Relaxed structures: Fd-3m C(110) on Fm-3m Cs2PtCl6(110)

8 cells of C(110) on 1 of Cs2PtCl6(110), with [001] along [1-10]; the film is strained by +0.9% and +0.9% in the plane and +0.0% along its normal. The learned potential PET-MAD placed the film on the substrate, for up to three pairs of terminations. DFT then relaxed up to 6 Å on each side of the interface, with the rest of the substrate held and the rest of the film rigid, and the same atoms of each slab alone.

The interface (C176Cl36Cs12H16Pt6), relaxed in r2SCAN+rVV10:
246
Lattice="7.1792 0 0 0 10.153 0 0 0 50.4" pbc="T T F"
Cl 1.934 5.071 7.022
Cl 5.24 5.074 7.017
Cs 0.004 2.634 8.68
Cl 3.589 2.735 8.66
Pt 3.588 5.075 8.661
Cl 3.586 7.416 8.657
Cs 0 7.516 8.684
Cl 1.934 5.073 10.332
Cl 5.246 5.074 10.328
Cl 1.645 10.152 10.576
Cl 5.535 10.151 10.577
Pt 0.001 0.001 12.244
Cl 0 2.339 12.244
Cl 0 7.816 12.247
Cs 3.59 2.548 12.256
Cs 3.593 7.604 12.254
Cl 1.654 0 13.901
Cl 5.526 0 13.901
Cl 1.936 5.077 14.184
Cl 5.243 5.077 14.184
Cs 0 2.538 15.837
Cl 3.59 2.738 15.837
Pt 3.59 5.077 15.837
Cl 3.59 7.415 15.837
Cs 0 7.615 15.837
Cl 1.936 5.077 17.491
Cl 5.243 5.077 17.491
Cl 1.654 0 17.773
Cl 5.526 0 17.773
Pt 0 0 19.427
Cl 0 2.339 19.427
Cs 3.59 2.538 19.427
Cs 3.59 7.615 19.427
Cl 0 7.814 19.427
Cl 1.654 0 21.081
Cl 5.526 0 21.081
Cl 1.936 5.077 21.363
Cl 5.243 5.077 21.363
Cs 7.155 2.503 23.025
Cl 3.584 2.751 23.013
Pt 3.588 5.088 23.008
Cl 3.584 7.426 22.996
Cs 7.155 7.675 23.035
Cl 1.933 5.098 24.667
Cl 5.257 5.099 24.658
Cl 1.693 0.028 24.92
Cl 5.308 0.029 24.909
Cs 3.641 2.604 26.499
Cs 3.636 7.622 26.497
Pt 0.075 0.043 26.567
Cl 0.087 2.378 26.567
Cl 0.082 7.861 26.593
Cl 1.92 0.06 28.287
Cl 5.63 0.064 28.317
C 2.942 0.072 30.047
C 6.535 0.073 29.996
C 0.103 1.38 30.094
C 3.68 1.362 30.101
C 3.004 2.609 30.093
C 6.599 2.62 30.074
C 0.092 3.892 30.116
C 3.68 3.887 30.114
C 3.004 5.15 30.114
C 6.595 5.151 30.11
C 0.094 6.407 30.118
C 3.682 6.413 30.113
C 3.004 7.689 30.092
C 6.6 7.68 30.076
C 0.104 8.92 30.096
C 3.681 8.935 30.103
C 1.968 0.074 31.191
C 5.569 0.073 31.183
C 1.111 1.338 31.175
C 4.711 1.341 31.166
C 1.956 2.61 31.158
C 5.55 2.609 31.151
C 1.132 3.883 31.158
C 4.723 3.882 31.159
C 1.961 5.149 31.162
C 5.551 5.149 31.159
C 1.133 6.417 31.161
C 4.725 6.418 31.157
C 1.955 7.691 31.157
C 5.552 7.691 31.152
C 1.111 8.963 31.176
C 4.713 8.958 31.166
C 6.481 2.613 32.45
C 2.892 7.687 32.45
C 2.892 0.071 32.456
C 6.484 0.075 32.453
C 0.194 1.347 32.46
C 3.784 1.343 32.458
C 2.894 2.613 32.451
C 0.197 3.882 32.454
C 3.787 3.884 32.454
C 6.483 5.149 32.455
C 2.896 5.153 32.454
C 0.196 6.417 32.455
C 3.79 6.42 32.452
C 6.482 7.687 32.45
C 0.194 8.955 32.461
C 3.786 8.954 32.458
C 1.993 0.073 33.707
C 5.582 0.073 33.707
C 1.095 1.343 33.707
C 4.685 1.343 33.707
C 1.993 2.612 33.707
C 5.582 2.612 33.707
C 1.095 3.881 33.707
C 4.685 3.881 33.707
C 1.993 5.15 33.707
C 5.582 5.15 33.707
C 1.095 6.419 33.707
C 4.685 6.419 33.707
C 1.993 7.688 33.707
C 5.582 7.688 33.707
C 1.095 8.957 33.707
C 4.685 8.957 33.707
C 2.89 0.073 34.965
C 6.48 0.073 34.965
C 0.198 1.343 34.965
C 3.788 1.343 34.965
C 2.89 2.612 34.965
C 6.48 2.612 34.965
C 0.198 3.881 34.965
C 3.788 3.881 34.965
C 2.89 5.15 34.965
C 6.48 5.15 34.965
C 0.198 6.419 34.965
C 3.788 6.419 34.965
C 2.89 7.688 34.965
C 6.48 7.688 34.965
C 0.198 8.957 34.965
C 3.788 8.957 34.965
C 1.993 0.073 36.224
C 5.582 0.073 36.224
C 1.095 1.343 36.224
C 4.685 1.343 36.224
C 1.993 2.612 36.224
C 5.582 2.612 36.224
C 1.095 3.881 36.224
C 4.685 3.881 36.224
C 1.993 5.15 36.224
C 5.582 5.15 36.224
C 1.095 6.419 36.224
C 4.685 6.419 36.224
C 1.993 7.688 36.224
C 5.582 7.688 36.224
C 1.095 8.957 36.224
C 4.685 8.957 36.224
C 2.89 0.073 37.482
C 6.48 0.073 37.482
C 0.198 1.343 37.482
C 3.788 1.343 37.482
C 2.89 2.612 37.482
C 6.48 2.612 37.482
C 0.198 3.881 37.482
C 3.788 3.881 37.482
C 2.89 5.15 37.482
C 6.48 5.15 37.482
C 0.198 6.419 37.482
C 3.788 6.419 37.482
C 2.89 7.688 37.482
C 6.48 7.688 37.482
C 0.198 8.957 37.482
C 3.788 8.957 37.482
C 1.993 0.073 38.74
C 5.582 0.073 38.74
C 1.095 1.343 38.74
C 4.685 1.343 38.74
C 1.993 2.612 38.74
C 5.582 2.612 38.74
C 1.095 3.881 38.74
C 4.685 3.881 38.74
C 1.993 5.15 38.74
C 5.582 5.15 38.74
C 1.095 6.419 38.74
C 4.685 6.419 38.74
C 1.993 7.688 38.74
C 5.582 7.688 38.74
C 1.095 8.957 38.74
C 4.685 8.957 38.74
C 2.89 0.073 39.993
C 6.48 0.073 39.993
C 0.199 1.342 39.993
C 3.788 1.342 39.993
C 2.89 2.611 39.993
C 6.48 2.611 39.993
C 0.199 3.88 39.993
C 3.788 3.88 39.993
C 2.89 5.149 39.993
C 6.48 5.149 39.993
C 0.199 6.418 39.993
C 3.788 6.418 39.993
C 2.89 7.688 39.993
C 6.48 7.688 39.993
C 0.199 8.957 39.993
C 3.788 8.957 39.993
C 1.99 0.072 41.248
C 5.58 0.072 41.248
C 1.1 1.342 41.248
C 4.69 1.342 41.248
C 1.99 2.611 41.248
C 5.58 2.611 41.248
C 1.1 3.88 41.248
C 4.69 3.88 41.248
C 1.99 5.149 41.248
C 5.58 5.149 41.248
C 1.1 6.418 41.248
C 4.69 6.418 41.248
C 1.99 7.687 41.248
C 5.58 7.687 41.248
C 1.1 8.956 41.248
C 4.69 8.956 41.248
C 2.913 0.072 42.472
C 6.503 0.072 42.472
C 0.179 1.341 42.472
C 3.768 1.341 42.472
C 2.913 2.61 42.472
C 6.503 2.61 42.472
C 0.179 3.88 42.472
C 3.768 3.88 42.472
C 2.913 5.149 42.472
C 6.503 5.149 42.472
C 0.179 6.418 42.472
C 3.768 6.418 42.472
C 2.913 7.687 42.472
C 6.503 7.687 42.472
C 0.179 8.956 42.472
C 3.768 8.956 42.472
H 2.316 0.073 43.386
H 5.906 0.073 43.386
H 0.776 1.34 43.386
H 4.366 1.34 43.386
H 2.316 2.611 43.386
H 5.906 2.611 43.386
H 0.776 3.878 43.386
H 4.366 3.878 43.386
H 2.316 5.149 43.386
H 5.906 5.149 43.386
H 0.776 6.416 43.386
H 4.366 6.416 43.386
H 2.316 7.687 43.386
H 5.906 7.687 43.386
H 0.776 8.955 43.386
H 4.366 8.955 43.386
